Relaxed structures from a DFT study of these cases:
- Ar on Sc's site in Al3Sc (Pm-3m)
- Ar on Al's site in Al3Sc (Pm-3m)

They can include metastable forms and reference structures, such as a clean host or a free molecule. Learned potentials proposed many of the starting structures, and made any amorphous part.

A periodic cell (Al162ArSc53), relaxed in r2SCAN:
216
Lattice="12.2612 0 12.2612 0 12.2612 12.2612 -12.2612 0 12.2612" pbc="T T T"
Ar 0 0 0
Al -2.066 0 2.066
Al 2.066 0 2.066
Al 0 2.066 2.066
Sc -4.108 0 4.108
Sc 0 0 4.104
Sc 4.108 0 4.108
Al -2.041 2.041 4.094
Al 2.041 2.041 4.094
Sc 0 4.108 4.108
Al -6.131 0 6.131
Al -2.046 0 6.132
Al 2.046 0 6.132
Al 6.131 0 6.131
Al -4.085 2.047 6.135
Al 0 2.046 6.132
Al 4.085 2.047 6.135
Al -2.047 4.085 6.135
Al 2.047 4.085 6.135
Al 0 6.131 6.131
Sc -8.153 0 8.153
Sc -4.087 0 8.175
Sc 0 0 8.173
Sc 4.087 0 8.175
Sc 8.153 0 8.153
Al -6.126 2.047 8.176
Al -2.044 2.044 8.176
Al 2.044 2.044 8.176
Al 6.126 2.047 8.176
Sc 0 4.087 8.175
Al -2.047 6.126 8.176
Al 2.047 6.126 8.176
Sc 0 8.153 8.153
Al -10.195 0 10.195
Al -6.129 0 10.215
Al -2.043 0 10.218
Al 2.043 0 10.218
Al 6.129 0 10.215
Al 10.195 0 10.195
Al -8.167 2.041 10.22
Al -4.085 2.044 10.217
Al 0 2.043 10.218
Al 4.085 2.044 10.217
Al 8.167 2.041 10.22
Al -6.126 4.085 10.214
Al -2.044 4.085 10.217
Al 2.044 4.085 10.217
Al 6.126 4.085 10.214
Al -4.085 6.126 10.214
Al 0 6.129 10.215
Al 4.085 6.126 10.214
Al -2.041 8.167 10.22
Al 2.041 8.167 10.22
Al 0 10.195 10.195
Sc -8.157 0 12.261
Sc -4.088 0 12.261
Sc 0 0 12.261
Sc 4.088 0 12.261
Sc 8.157 0 12.261
Al -6.129 2.046 12.261
Al -2.043 2.043 12.261
Al 2.043 2.043 12.261
Al 6.129 2.046 12.261
Al -10.195 2.066 12.261
Al 10.195 2.066 12.261
Sc -8.153 4.108 12.261
Sc -4.087 4.087 12.261
Sc 0 4.088 12.261
Sc 4.087 4.087 12.261
Sc 8.153 4.108 12.261
Al -6.131 6.131 12.261
Al -2.046 6.129 12.261
Al 2.046 6.129 12.261
Al 6.131 6.131 12.261
Sc -4.108 8.153 12.261
Sc 0 8.157 12.261
Sc 4.108 8.153 12.261
Al -2.066 10.195 12.261
Al 2.066 10.195 12.261
Al -6.129 0 14.307
Al -2.043 0 14.304
Al 2.043 0 14.304
Al 6.129 0 14.307
Al -8.167 2.041 14.303
Al -4.085 2.044 14.305
Al 0 2.043 14.304
Al 4.085 2.044 14.305
Al 8.167 2.041 14.303
Al -6.126 4.085 14.308
Al -2.044 4.085 14.305
Al 2.044 4.085 14.305
Al 6.126 4.085 14.308
Al -4.085 6.126 14.308
Al 0 6.129 14.307
Al 4.085 6.126 14.308
Al -2.041 8.167 14.303
Al 2.041 8.167 14.303
Al 0 10.195 14.327
Sc -4.087 0 16.348
Sc 0 0 16.35
Sc 4.087 0 16.348
Al -6.126 2.047 16.346
Al -2.044 2.044 16.346
Al 2.044 2.044 16.346
Al 6.126 2.047 16.346
Sc -8.176 4.085 16.347
Sc -4.088 4.088 16.349
Sc 0 4.087 16.348
Sc 4.088 4.088 16.349
Sc 8.176 4.085 16.347
Al -6.131 6.131 16.348
Al -2.047 6.126 16.346
Al 2.047 6.126 16.346
Al 6.131 6.131 16.348
Sc -8.173 8.173 16.349
Sc -4.085 8.176 16.347
Sc 4.085 8.176 16.347
Sc 8.173 8.173 16.349
Sc 0 8.153 16.369
Al -2.041 10.22 16.355
Al 2.041 10.22 16.355
Al -2.046 0 18.39
Al 2.046 0 18.39
Al -4.085 2.047 18.388
Al 0 2.046 18.39
Al 4.085 2.047 18.388
Al -6.131 4.087 18.392
Al -2.047 4.085 18.388
Al 2.047 4.085 18.388
Al 6.131 4.087 18.392
Al -8.174 6.131 18.392
Al -4.087 6.131 18.392
Al 0 6.131 18.392
Al 4.087 6.131 18.392
Al 8.174 6.131 18.392
Al -6.131 8.174 18.392
Al -2.047 8.176 18.396
Al 2.047 8.176 18.396
Al 6.131 8.174 18.392
Al -4.085 10.214 18.396
Al 0 10.215 18.394
Al 4.085 10.214 18.396
Sc 0 0 20.418
Al -2.041 2.041 20.429
Al 2.041 2.041 20.429
Sc -8.173 4.088 20.435
Sc -4.085 4.085 20.437
Sc 0 4.108 20.414
Sc 4.085 4.085 20.437
Sc 8.173 4.088 20.435
Al -6.131 6.131 20.436
Al -2.047 6.135 20.437
Al 2.047 6.135 20.437
Al 6.131 6.131 20.436
Sc -8.176 8.176 20.437
Sc -4.088 8.173 20.435
Sc 0 8.175 20.436
Sc 4.088 8.173 20.435
Sc 8.176 8.176 20.437
Al -6.126 10.214 20.437
Al -2.044 10.217 20.437
Al 2.044 10.217 20.437
Al 6.126 10.214 20.437
Al 0 2.066 22.456
Al -2.041 4.094 22.481
Al 2.041 4.094 22.481
Al -4.085 6.135 22.475
Al 0 6.132 22.477
Al 4.085 6.135 22.475
Al -6.126 8.176 22.475
Al -2.044 8.176 22.478
Al 2.044 8.176 22.478
Al 6.126 8.176 22.475
Al -8.167 10.22 22.481
Al -4.085 10.217 22.478
Al 0 10.218 22.479
Al 4.085 10.217 22.478
Al 8.167 10.22 22.481
Sc 0 4.104 24.522
Al -2.046 6.132 24.522
Al 2.046 6.132 24.522
Sc -4.087 8.175 24.522
Sc 0 8.173 24.522
Sc 4.087 8.175 24.522
Al -6.129 10.215 24.522
Al -2.043 10.218 24.522
Al 2.043 10.218 24.522
Al 6.129 10.215 24.522
Al -2.041 4.094 26.564
Al 2.041 4.094 26.564
Al -4.085 6.135 26.569
Al 0 6.132 26.568
Al 4.085 6.135 26.569
Al -6.126 8.176 26.569
Al -2.044 8.176 26.567
Al 2.044 8.176 26.567
Al 6.126 8.176 26.569
Al -8.167 10.22 26.564
Al -4.085 10.217 26.567
Al 0 10.218 26.565
Al 4.085 10.217 26.567
Al 8.167 10.22 26.564
Al -2.047 6.135 28.608
Al 2.047 6.135 28.608
Sc 0 8.175 28.609
Al -6.126 10.214 28.608
Al -2.044 10.217 28.607
Al 2.044 10.217 28.607
Al 6.126 10.214 28.608
Al -2.047 8.176 30.649
Al 2.047 8.176 30.649
Al -4.085 10.214 30.649
Al 4.085 10.214 30.649
Al 0 10.215 30.651
Al -2.041 10.22 32.69
Al 2.041 10.22 32.69

A periodic cell (Al161ArSc54), relaxed in r2SCAN:
216
Lattice="12.2612 0 12.2612 0 12.2612 12.2612 -12.2612 0 12.2612" pbc="T T T"
Ar 0 2.044 2.044
Sc 0 4.123 4.123
Al -2.127 2.044 4.216
Al 2.127 2.044 4.216
Al -6.132 -0.001 6.13
Al 6.132 -0.001 6.13
Al -4.102 2.044 6.15
Al 0 2.044 6.104
Al 4.102 2.044 6.15
Al 0 6.149 6.149
Sc 0 0.004 8.166
Al -6.131 2.044 8.174
Al -2.049 2.044 8.171
Al 2.049 2.044 8.171
Al 6.131 2.044 8.174
Sc -4.093 4.091 8.185
Sc 0 4.083 8.166
Sc 4.093 4.091 8.185
Al -2.044 6.133 8.18
Al 2.044 6.133 8.18
Sc 0 8.174 8.174
Al -6.129 -0.001 10.218
Al -2.042 0.002 10.22
Al 2.042 0.002 10.22
Al 6.129 -0.001 10.218
Al -4.083 2.044 10.222
Al 0 2.044 10.214
Al 4.083 2.044 10.222
Al -6.129 4.088 10.218
Al -2.042 4.085 10.22
Al 2.042 4.085 10.22
Al 6.129 4.088 10.218
Al -4.085 6.13 10.218
Al 0 6.129 10.22
Al 4.085 6.13 10.218
Al -2.044 8.168 10.215
Al 2.044 8.168 10.215
Al 0 10.2 10.2
Sc 0 12.225 12.225
Sc -4.084 -0.001 12.261
Sc 0 0 12.262
Sc 4.084 -0.001 12.261
Al -6.123 2.044 12.269
Al -2.041 2.044 12.262
Al 2.041 2.044 12.262
Al 6.123 2.044 12.269
Sc -8.16 4.093 12.255
Sc -4.084 4.088 12.261
Sc 0 4.087 12.262
Sc 4.084 4.088 12.261
Sc 8.16 4.093 12.255
Al -6.129 6.13 12.26
Al -2.042 6.128 12.263
Al 2.042 6.128 12.263
Al 6.129 6.13 12.26
Sc -4.093 8.163 12.258
Sc 0 8.183 12.265
Sc 4.093 8.163 12.258
Al -6.123 0.008 14.305
Al -2.041 0.001 14.305
Al 2.041 0.001 14.305
Al 6.123 0.008 14.305
Al -8.198 2.044 14.305
Al -4.08 2.044 14.305
Al 0 2.044 14.305
Al 4.08 2.044 14.305
Al 8.198 2.044 14.305
Al -6.123 4.079 14.305
Al -2.041 4.086 14.305
Al 2.041 4.086 14.305
Al 6.123 4.079 14.305
Al -4.083 6.126 14.305
Al 0 6.134 14.305
Al 4.083 6.126 14.305
Al -6.131 8.174 14.305
Al -2.049 8.177 14.305
Al 2.049 8.177 14.305
Al 6.131 8.174 14.305
Al -4.102 10.199 14.305
Al 0 10.244 14.305
Al 4.102 10.199 14.305
Al -2.127 12.133 14.305
Al 2.127 12.133 14.305
Sc -4.084 -0.001 16.349
Sc 0 0 16.348
Sc 4.084 -0.001 16.349
Al -6.123 2.044 16.341
Al -2.041 2.044 16.347
Al 2.041 2.044 16.347
Al 6.123 2.044 16.341
Sc -4.084 4.088 16.349
Sc 0 4.087 16.348
Sc 4.084 4.088 16.349
Al -6.129 6.13 16.349
Al -2.042 6.128 16.347
Al 2.042 6.128 16.347
Al 6.129 6.13 16.349
Sc 0 8.183 16.344
Al -6.132 10.218 16.349
Al 6.132 10.218 16.349
Sc -8.16 4.093 16.354
Sc 8.16 4.093 16.354
Al -10.206 6.149 16.368
Al 10.206 6.149 16.368
Sc -8.169 8.185 16.352
Sc -4.093 8.163 16.352
Sc 4.093 8.163 16.352
Sc 8.169 8.185 16.352
Al -2.056 10.199 16.368
Al 2.056 10.199 16.368
Sc 0 12.225 16.385
Sc -4.101 12.255 16.354
Sc 4.101 12.255 16.354
Al -2.042 0.002 18.39
Al 2.042 0.002 18.39
Al -4.083 2.044 18.388
Al 0 2.044 18.396
Al 4.083 2.044 18.388
Al -10.206 4.107 18.41
Al -6.129 4.088 18.391
Al -2.042 4.085 18.39
Al 2.042 4.085 18.39
Al 6.129 4.088 18.391
Al 10.206 4.107 18.41
Al -8.169 6.135 18.396
Al -4.085 6.13 18.391
Al 0 6.129 18.39
Al 4.085 6.13 18.391
Al 8.169 6.135 18.396
Al -10.217 8.18 18.395
Al -6.131 8.174 18.394
Al -2.044 8.168 18.395
Al 2.044 8.168 18.395
Al 6.131 8.174 18.394
Al 10.217 8.18 18.395
Al -4.093 10.213 18.396
Al 0 10.2 18.41
Al 4.093 10.213 18.396
Al -2.056 12.242 18.41
Al 2.056 12.242 18.41
Sc 0 0.004 20.444
Al -2.049 2.044 20.438
Al 2.049 2.044 20.438
Sc -4.093 4.091 20.424
Sc 0 4.083 20.444
Sc 4.093 4.091 20.424
Al -6.131 6.133 20.435
Al -2.044 6.133 20.43
Al 2.044 6.133 20.43
Al 6.131 6.133 20.435
Sc -8.172 8.174 20.435
Sc -4.089 8.174 20.435
Sc 0 8.174 20.435
Sc 4.089 8.174 20.435
Sc 8.172 8.174 20.435
Al -10.217 10.215 20.43
Al -6.131 10.215 20.435
Al -2.044 10.215 20.441
Al 2.044 10.215 20.441
Al 6.131 10.215 20.435
Al 10.217 10.215 20.43
Sc -8.169 12.258 20.424
Sc -4.093 12.258 20.446
Sc 4.093 12.258 20.446
Sc 8.169 12.258 20.424
Al -4.102 2.044 22.46
Al 0 2.044 22.505
Al 4.102 2.044 22.46
Al -2.056 4.107 22.461
Al 2.056 4.107 22.461
Al -4.093 6.135 22.474
Al 0 6.149 22.461
Al 4.093 6.135 22.474
Al -6.131 8.174 22.477
Al -2.044 8.18 22.476
Al 2.044 8.18 22.476
Al 6.131 8.174 22.477
Al -8.169 10.213 22.474
Al -4.085 10.218 22.48
Al 0 10.22 22.481
Al 4.085 10.218 22.48
Al 8.169 10.213 22.474
Al -10.206 12.242 22.461
Al 10.206 12.242 22.461
Al -2.127 2.044 24.394
Al 2.127 2.044 24.394
Sc 0 4.123 24.486
Al -2.056 6.149 24.503
Al 2.056 6.149 24.503
Sc -4.093 8.185 24.519
Sc 0 8.166 24.526
Sc 4.093 8.185 24.519
Al -10.206 10.199 24.503
Al -6.129 10.218 24.522
Al -2.042 10.22 24.524
Al 2.042 10.22 24.524
Al 6.129 10.218 24.522
Al 10.206 10.199 24.503
Sc -8.16 12.255 24.516
Sc 8.16 12.255 24.516
Al -2.127 4.216 26.566
Al 2.127 4.216 26.566
Al -4.102 6.15 26.566
Al 0 6.104 26.566
Al 4.102 6.15 26.566
Al -2.049 8.171 26.566
Al 2.049 8.171 26.566
Al -4.083 10.222 26.566
Al 0 10.214 26.566
Al 4.083 10.222 26.566
Sc 0 8.166 28.606
Al -2.042 10.22 28.608
Al 2.042 10.22 28.608
Al -4.085 10.218 30.652
Al 0 10.22 30.651
Al 4.085 10.218 30.652
